Relaxed surfaces of Cr2MgC (P63/mmc)

Miller indices refer to the conventional cell with roughly a = 2.9 Å, c = 13.5 Å. A slab's termination, or an adsorbate's site, needn't be the most stable one. Unless it was free, the lattice is the bulk crystal's, which may come from another functional.

A (0001) slab (2 C, 4 Cr and 2 Mg atoms, net moment 1.3 μB), relaxed in PBEsol with the first 3 atoms held:
8
Lattice="2.8629 0 0 -1.4314 2.4793 0 0 0 25.3805" pbc="T T F"
C 0 0 10.507
Cr 0 1.653 11.526
Mg 1.431 0.826 13.854
Mg 0 1.653 7.211
Cr 1.431 0.826 9.489
Cr 0 1.653 16.191
C 0 0 17.215
Cr 1.431 0.826 18.204

A (0001) slab (8 C, 16 Cr and 8 Mg atoms, net moment 1.5 μB), relaxed in PBEsol:
32
Lattice="5.7257 0 0 2.8629 4.9586 0 0 0 27.7085" pbc="T T F"
Mg 2.906 0.047 7.283
Mg 2.906 3.36 7.308
Cr 5.769 1.707 9.359
Cr 2.906 1.687 9.451
Cr 4.355 4.195 9.454
Cr 7.184 4.195 9.454
C 0.043 0.059 10.416
C 1.47 2.53 10.415
C 4.342 2.53 10.415
C 2.906 0.054 10.507
Cr 1.448 0.897 11.462
Cr 4.365 0.897 11.462
Cr 5.769 3.328 11.462
Cr 2.906 3.359 11.454
Mg 2.906 1.707 13.778
Mg 5.769 1.707 13.807
Mg 4.338 4.185 13.792
Mg 7.201 4.185 13.792
Cr 1.502 0.897 16.123
Cr 4.311 0.897 16.123
Cr 2.906 3.328 16.123
Cr 5.769 3.359 16.131
C 0.043 0.054 17.078
C 2.906 0.059 17.168
C 1.48 2.53 17.17
C 4.333 2.53 17.17
Cr 5.769 1.687 18.134
Cr 4.321 4.195 18.131
Cr 7.218 4.195 18.131
Cr 2.906 1.707 18.226
Mg 0.043 0.047 20.302
Mg 5.769 3.36 20.277
